Relaxed crystal structures

PtGeO3 (R-3m), relaxed in r2SCAN:
{"group": "R-3m", "cell": {"a": 3.016, "c": 45.944}, "sites": [["Pt", "3a", 0, 0, 0], ["Pt", "3b", 0, 0, 0.5], ["Ge", "6c", 0, 0, 0.0992], ["O", "6c", 0, 0, 0.2528], ["O", "6c", 0, 0, 0.3554], ["O", "6c", 0, 0, 0.4552]]}

PtGeO3 (Pmma), relaxed in r2SCAN:
{"group": "Pmma", "cell": {"a": 7.208, "b": 3.082, "c": 5.904}, "sites": [["Pt", "2d", 0, 0.5, 0.5], ["Ge", "2e", 0.25, 0, 0.124], ["O", "2f", 0.25, 0.5, 0.9797], ["O", "4i", 0.0389, 0, 0.2815]]}

PtGeO3 (R-3), relaxed in r2SCAN:
{"group": "R-3", "cell": {"a": 15.303, "c": 8.124}, "sites": [["Pt", "18f", 0.4077, 0.3974, 0.0468], ["Ge", "18f", 0.1727, 0.2236, 0.0264], ["O", "18f", 0.0631, 0.1821, 0.9099], ["O", "18f", 0.282, 0.308, 0.9136], ["O", "18f", 0.1708, 0.2968, 0.1904]]}

PtGeO3 (Pm), relaxed in r2SCAN:
{"group": "Pm", "cell": {"a": 4.468, "b": 2.945, "c": 63.449, "beta": 89.77}, "sites": [["Pt", "1a", 0.403, 0, 0.0183], ["Pt", "1b", 0.9013, 0.5, 0.018], ["Pt", "1a", 0.7451, 0, 0.0567], ["Pt", "1b", 0.244, 0.5, 0.0535], ["Pt", "1a", 0.7138, 0, 0.9467], ["Pt", "1b", 0.2111, 0.5, 0.9441], ["Pt", "1a", 0.0494, 0, 0.9816], ["Pt", "1b", 0.5469, 0.5, 0.9827], ["Pt", "1a", -0.0464, 0, 0.0957], ["Pt", "1b", 0.4623, 0.5, 0.1337], ["Pt", "1a", -0.0356, 0, 0.171], ["Pt", "1b", 0.4589, 0.5, 0.2085], ["Pt", "1a", -0.074, 0, 0.792], ["Pt", "1b", 0.4274, 0.5, 0.8294], ["Pt", "1a", -0.0788, 0, 0.8668], ["Pt", "1b", 0.4078, 0.5, 0.9048], ["Ge", "1a", -0.0356, 0, 0.2446], ["Ge", "1b", 0.4596, 0.5, 0.2788], ["Ge", "1a", -0.0408, 0, 0.3129], ["Ge", "1b", 0.4568, 0.5, 0.347], ["Ge", "1a", -0.045, 0, 0.381], ["Ge", "1b", 0.4531, 0.5, 0.4151], ["Ge", "1a", -0.0488, 0, 0.4491], ["Ge", "1b", 0.4493, 0.5, 0.4832], ["Ge", "1a", -0.0527, 0, 0.5172], ["Ge", "1b", 0.4454, 0.5, 0.5513], ["Ge", "1a", -0.0565, 0, 0.5853], ["Ge", "1b", 0.4417, 0.5, 0.6194], ["Ge", "1a", -0.0604, 0, 0.6534], ["Ge", "1b", 0.4381, 0.5, 0.6875], ["Ge", "1a", -0.0653, 0, 0.7216], ["Ge", "1b", 0.4357, 0.5, 0.7558], ["O", "1b", 0.2119, 0.5, 0.0849], ["O", "1b", 0.6975, 0.5, 0.1064], ["O", "1a", 0.2087, 0, 0.1233], ["O", "1a", 0.7163, 0, 0.1447], ["O", "1b", 0.2196, 0.5, 0.1602], ["O", "1b", 0.7157, 0.5, 0.1826], ["O", "1a", 0.2111, 0, 0.1971], ["O", "1a", 0.6885, 0, 0.2219], ["O", "1b", 0.1637, 0.5, 0.2323], ["O", "1b", 0.7652, 0.5, 0.2576], ["O", "1a", 0.2676, 0, 0.2657], ["O", "1a", 0.6526, 0, 0.2921], ["O", "1b", 0.1505, 0.5, 0.2995], ["O", "1b", 0.7679, 0.5, 0.3264], ["O", "1a", 0.2681, 0, 0.3335], ["O", "1a", 0.6455, 0, 0.3605], ["O", "1b", 0.1448, 0.5, 0.3675], ["O", "1b", 0.7652, 0.5, 0.3946], ["O", "1a", 0.2649, 0, 0.4015], ["O", "1a", 0.6412, 0, 0.4287], ["O", "1b", 0.1408, 0.5, 0.4356], ["O", "1b", 0.7616, 0.5, 0.4627], ["O", "1a", 0.2612, 0, 0.4696], ["O", "1a", 0.6373, 0, 0.4968], ["O", "1b", 0.137, 0.5, 0.5037], ["O", "1b", 0.7577, 0.5, 0.5308], ["O", "1a", 0.2573, 0, 0.5377], ["O", "1a", 0.6335, 0, 0.5649], ["O", "1b", 0.1332, 0.5, 0.5717], ["O", "1b", 0.7539, 0.5, 0.5989], ["O", "1a", 0.2534, 0, 0.6058], ["O", "1a", 0.6299, 0, 0.6329], ["O", "1b", 0.1298, 0.5, 0.6399], ["O", "1b", 0.7494, 0.5, 0.667], ["O", "1a", 0.2484, 0, 0.674], ["O", "1a", 0.628, 0, 0.7009], ["O", "1b", 0.1292, 0.5, 0.7083], ["O", "1b", 0.7412, 0.5, 0.7347], ["O", "1a", 0.2379, 0, 0.7428], ["O", "1a", 0.6336, 0, 0.7681], ["O", "1b", 0.1572, 0.5, 0.7785], ["O", "1b", 0.677, 0.5, 0.8033], ["O", "1a", 0.1799, 0, 0.8178], ["O", "1a", 0.6814, 0, 0.8403], ["O", "1b", 0.1765, 0.5, 0.8557], ["O", "1b", 0.6665, 0.5, 0.8772], ["O", "1a", 0.1527, 0, 0.894], ["O", "1a", 0.664, 0, 0.9155]]}

PtGeO3 (P-1), relaxed in r2SCAN:
{"group": "P-1", "cell": {"a": 5.34, "b": 4.519, "c": 34.816, "alpha": 88.86, "beta": 91.72, "gamma": 89.91}, "sites": [["Pt", "2i", 0.7089, 0.9536, 0.3108], ["Pt", "2i", 0.2075, 0.4495, 0.3107], ["Pt", "2i", 0.3919, 0.9415, 0.3872], ["Pt", "2i", 0.8939, 0.4437, 0.3879], ["Pt", "2i", 0.4002, 0.6738, 0.4567], ["Pt", "2i", 0.9014, 0.6528, 0.459], ["Pt", "2i", 0.6531, 0.1647, 0.4684], ["Pt", "2i", 0.1534, 0.1567, 0.4687], ["Ge", "2i", 0.8585, 0.9947, 0.0341], ["Ge", "2i", 0.3585, 0.4946, 0.0341], ["Ge", "2i", 0.5755, 0.9841, 0.1024], ["Ge", "2i", 0.0755, 0.4838, 0.1024], ["Ge", "2i", 0.2923, 0.9733, 0.1707], ["Ge", "2i", 0.7921, 0.4732, 0.1707], ["Ge", "2i", 1.0065, 0.9643, 0.2388], ["Ge", "2i", 0.5066, 0.461, 0.2389], ["O", "2i", 0.0768, 0.3026, 0.0547], ["O", "2i", 0.5768, 0.1803, 0.0547], ["O", "2i", 0.6402, 0.6868, 0.0135], ["O", "2i", 0.1402, 0.8089, 0.0135], ["O", "2i", 0.7932, 0.2927, 0.123], ["O", "2i", 0.2933, 0.1689, 0.123], ["O", "2i", 0.3573, 0.6759, 0.0818], ["O", "2i", 0.8574, 0.7985, 0.0818], ["O", "2i", 0.5084, 0.2834, 0.191], ["O", "2i", 1.0083, 0.1568, 0.1909], ["O", "2i", 0.0747, 0.6645, 0.1502], ["O", "2i", 0.5748, 0.7884, 0.1502], ["O", "2i", 0.2208, 0.2769, 0.2583], ["O", "2i", 0.7207, 0.1413, 0.2583], ["O", "2i", 0.792, 0.6505, 0.2188], ["O", "2i", 0.2919, 0.7808, 0.2188], ["O", "2i", 0.8845, 0.3012, 0.3304], ["O", "2i", 0.3845, 0.0958, 0.3307], ["O", "2i", 0.5175, 0.616, 0.2881], ["O", "2i", 1.018, 0.7941, 0.2881], ["O", "2i", 0.5874, 0.2669, 0.4106], ["O", "2i", 1.0863, 0.1083, 0.4093], ["O", "2i", 0.2069, 0.5988, 0.3653], ["O", "2i", 0.707, 0.7902, 0.3655]]}

PtGeO3 (Pnma), relaxed in r2SCAN:
{"group": "Pbnm", "cell": {"a": 4.468, "b": 5.448, "c": 9.626}, "sites": [["Pt", "4a", 0, 0, 0], ["Ge", "4c", 0.5414, 0.1225, 0.25], ["O", "4c", 0.8522, 0.3159, 0.25], ["O", "8d", 0.3439, 0.1896, 0.0936]]}

PtGeO3 (C2/c), relaxed in r2SCAN:
{"group": "C2/c", "cell": {"a": 70.222, "b": 4.519, "c": 5.334, "beta": 93.05}, "sites": [["Pt", "8f", 0.0179, 0.0006, 0.2796], ["Pt", "8f", 0.023, 0.4897, 0.0332], ["Pt", "8f", 0.0582, 0.2491, 0.0574], ["Pt", "8f", 0.1635, 0.2499, 0.2018], ["Ge", "8f", 0.094, 0.2494, 0.7702], ["Ge", "8f", 0.1278, 0.2524, 0.4931], ["Ge", "8f", 0.1992, 0.2474, 0.9109], ["Ge", "8f", 0.233, 0.2506, 0.6365], ["O", "8f", 0.0473, 0.0786, 0.3594], ["O", "8f", 0.0697, 0.4161, 0.7556], ["O", "8f", 0.0845, 0.0621, 0.0503], ["O", "8f", 0.104, 0.4365, 0.4879], ["O", "8f", 0.1179, 0.0636, 0.7746], ["O", "8f", 0.1378, 0.4416, 0.2169], ["O", "8f", 0.1521, 0.0816, 0.5046], ["O", "8f", 0.175, 0.4191, 0.8997], ["O", "8f", 0.1892, 0.0578, 0.1864], ["O", "8f", 0.2093, 0.4383, 0.6312], ["O", "8f", 0.2229, 0.0612, 0.9157], ["O", "8f", 0.2433, 0.4385, 0.3574]]}

PdGeO3 (R-3), no spin, relaxed in r2SCAN:
{"group": "R-3", "cell": {"a": 15.204, "c": 8.137}, "sites": [["Pd", "18f", 0.4076, 0.3978, 0.0454], ["Ge", "18f", 0.1737, 0.2235, 0.0264], ["O", "18f", 0.0638, 0.1813, 0.9081], ["O", "18f", 0.2821, 0.3077, 0.9112], ["O", "18f", 0.1703, 0.2958, 0.1899]]}

PdGeO3 (C2/c), no spin, relaxed in r2SCAN:
{"group": "C2/c", "cell": {"a": 68.809, "b": 4.529, "c": 5.326, "beta": 91.21}, "sites": [["Pd", "8f", 0.0165, 0.0032, 0.3804], ["Pd", "8f", 0.0191, 0.4904, 0.1296], ["Pd", "8f", 0.0555, 0.249, 0.1367], ["Pd", "8f", 0.1622, 0.2498, 0.2363], ["Ge", "8f", 0.0918, 0.2488, 0.8331], ["Ge", "8f", 0.1262, 0.2517, 0.5397], ["Ge", "8f", 0.1982, 0.2483, 0.9331], ["Ge", "8f", 0.2327, 0.2504, 0.6438], ["O", "8f", 0.0444, 0.0855, 0.448], ["O", "8f", 0.0666, 0.4121, 0.8268], ["O", "8f", 0.0825, 0.0603, 0.1165], ["O", "8f", 0.1018, 0.4361, 0.5449], ["O", "8f", 0.1162, 0.0655, 0.8272], ["O", "8f", 0.1361, 0.4392, 0.2578], ["O", "8f", 0.1509, 0.0824, 0.5443], ["O", "8f", 0.1736, 0.4188, 0.9291], ["O", "8f", 0.1883, 0.0601, 0.2145], ["O", "8f", 0.2085, 0.4372, 0.6481], ["O", "8f", 0.2225, 0.0626, 0.9284], ["O", "8f", 0.2431, 0.4375, 0.3597]]}

PtGeO3 (P21/c), relaxed in r2SCAN:
{"group": "P2_1/c", "cell": {"a": 35.755, "b": 4.439, "c": 5.273, "beta": 91.31}, "sites": [["Pt", "4e", 0.0194, 0.1674, 0.1808], ["Pt", "4e", 0.0581, 0.6821, 0.3069], ["Pt", "4e", 0.1184, 0.0004, 0.2621], ["Pt", "4e", 0.1944, 0.0026, 0.5978], ["Ge", "4e", 0.2653, 0.0013, 0.9184], ["Ge", "4e", 0.3323, 0.0001, 0.229], ["Ge", "4e", 0.3994, 0.0001, 0.5377], ["Ge", "4e", 0.4664, 0, 0.8459], ["O", "4e", 0.0948, 0.155, 0.9442], ["O", "4e", 0.1409, 0.6469, 0.089], ["O", "4e", 0.1742, 0.1469, 0.2659], ["O", "4e", 0.2172, 0.6607, 0.4153], ["O", "4e", 0.246, 0.1805, 0.6227], ["O", "4e", 0.2852, 0.6862, 0.7121], ["O", "4e", 0.3122, 0.1892, 0.9374], ["O", "4e", 0.3525, 0.6908, 0.0194], ["O", "4e", 0.379, 0.1912, 0.2479], ["O", "4e", 0.4197, 0.6918, 0.327], ["O", "4e", 0.4461, 0.192, 0.5567], ["O", "4e", 0.4869, 0.6921, 0.635]]}
